Relaxed structures from a DFT study of Ru(tmm)(CO) adsorbed on Ru/Si-terminated CsCl-type RuSi(110)

They can include metastable forms and reference structures, such as a clean host or a free molecule. Learned potentials proposed many of the starting structures, and made any amorphous part.

A slab (C5H6ORu33Si32), relaxed in rev-vdW-DF2 with the first 32 atoms held:
77
Lattice="10.1525 0 0 -3.3842 9.5719 0 0 0 22.5" pbc="T T F"
Ru 0.846 1.196 6
Si 3.384 1.196 6
Ru 5.922 1.196 6
Si 8.46 1.196 6
Si 0 3.59 6
Ru 2.538 3.59 6
Si 5.076 3.59 6
Ru 7.614 3.59 6
Ru -0.846 5.982 6
Si 1.692 5.982 6
Ru 4.23 5.982 6
Si 6.768 5.982 6
Si -1.692 8.375 6
Ru 0.846 8.375 6
Si 3.384 8.375 6
Ru 5.922 8.375 6
Si 0 0 8.072
Ru 2.538 0 8.072
Si 5.076 0 8.072
Ru 7.614 0 8.072
Ru -0.846 2.393 8.072
Si 1.692 2.393 8.072
Ru 4.23 2.393 8.072
Si 6.768 2.393 8.072
Si -1.692 4.786 8.072
Ru 0.846 4.786 8.072
Si 3.384 4.786 8.072
Ru 5.922 4.786 8.072
Ru -2.538 7.179 8.072
Si 0 7.179 8.072
Ru 2.538 7.179 8.072
Si 5.076 7.179 8.072
Ru 0.862 1.214 10.093
Ru 5.918 1.203 10.091
Ru 7.592 3.613 10.108
Ru -0.836 5.972 10.091
Ru 4.268 5.97 10.102
Ru 0.847 8.375 10.079
Ru 5.92 8.383 10.079
Si 3.375 1.185 10.197
Si 8.46 1.184 10.173
Si -0.014 3.579 10.202
Ru 2.531 3.613 10.157
Si 5.074 3.562 10.241
Si 1.677 5.983 10.197
Si 6.774 5.99 10.186
Si -1.705 8.372 10.158
Si 3.39 8.381 10.17
Ru 9.292 2.351 12.114
Ru 2.552 7.201 12.099
Ru 7.591 7.193 12.109
Ru -0.871 9.507 12.117
Ru 4.225 9.56 12.129
Ru 4.243 2.3 12.177
Si 6.782 2.377 12.21
Ru 0.719 4.839 12.226
Ru 5.927 4.761 12.248
Si 8.431 4.785 12.234
Si 3.473 4.912 12.18
Si -0.01 7.177 12.223
Si 1.677 9.539 12.243
Si 1.644 2.247 12.326
Si 5.089 7.201 12.262
Si 6.746 9.56 12.316
Ru 2.584 3.854 13.957
H 5.011 2.043 14.31
C 0.887 4.773 14.383
C 5.615 4.766 14.48
C 4.222 2.632 14.808
H 6.55 4.309 14.838
H 5.599 5.809 14.82
C 4.455 4.021 15.062
O 0.159 5.114 15.244
H 3.651 2.027 15.522
C 3.394 4.637 15.805
H 3.391 5.721 15.935
H 2.905 4.072 16.605

A slab (C5H6ORu33Si32), relaxed in rev-vdW-DF2 with the first 32 atoms held:
77
Lattice="10.1525 0 0 -3.3842 9.5719 0 0 0 22.5" pbc="T T F"
Ru 0.846 1.196 6
Si 3.384 1.196 6
Ru 5.922 1.196 6
Si 8.46 1.196 6
Si 0 3.59 6
Ru 2.538 3.59 6
Si 5.076 3.59 6
Ru 7.614 3.59 6
Ru -0.846 5.982 6
Si 1.692 5.982 6
Ru 4.23 5.982 6
Si 6.768 5.982 6
Si -1.692 8.375 6
Ru 0.846 8.375 6
Si 3.384 8.375 6
Ru 5.922 8.375 6
Si 0 0 8.072
Ru 2.538 0 8.072
Si 5.076 0 8.072
Ru 7.614 0 8.072
Ru -0.846 2.393 8.072
Si 1.692 2.393 8.072
Ru 4.23 2.393 8.072
Si 6.768 2.393 8.072
Si -1.692 4.786 8.072
Ru 0.846 4.786 8.072
Si 3.384 4.786 8.072
Ru 5.922 4.786 8.072
Ru -2.538 7.179 8.072
Si 0 7.179 8.072
Ru 2.538 7.179 8.072
Si 5.076 7.179 8.072
Ru 0.847 1.187 10.085
Ru 5.946 1.18 10.146
Ru 2.527 3.598 10.063
Ru 7.61 3.583 10.103
Ru -0.846 5.982 10.079
Ru 4.24 5.986 10.085
Ru 0.851 8.382 10.103
Ru 5.899 8.392 10.112
Si 3.373 1.198 10.187
Si 8.456 1.194 10.225
Si 0.002 3.597 10.161
Si 5.071 3.6 10.187
Si 1.686 5.979 10.162
Si 6.775 5.977 10.183
Si -1.684 8.372 10.184
Si 3.385 8.381 10.225
Ru -0.79 2.422 12.117
Ru 4.184 2.426 12.121
Ru 0.843 4.788 12.115
Ru 5.931 4.798 12.136
Ru 2.529 7.116 12.117
Ru -2.521 7.167 12.117
Ru -0.854 9.561 12.137
Si 1.719 2.409 12.239
Si 3.378 4.755 12.239
Si 5.09 7.17 12.212
Si -3.371 9.563 12.213
Si 6.879 2.45 12.261
Si -1.668 4.805 12.301
Si -0.01 7.15 12.3
Si 1.676 9.451 12.263
Ru 4.271 9.541 12.286
Ru 5.644 1.398 14.054
C 4.74 9.198 14.492
H 9.137 -0.001 14.686
H 4.7 8.12 14.685
C 4.35 2.325 15.044
H 8.14 2.275 15.196
H 2.244 8.346 15.245
C 7.128 0.351 15.287
C 7.243 1.752 15.538
C 2.457 9.369 15.565
O 3.59 2.87 15.732
H 5.293 0.136 16.446
H 6.76 2.179 16.419
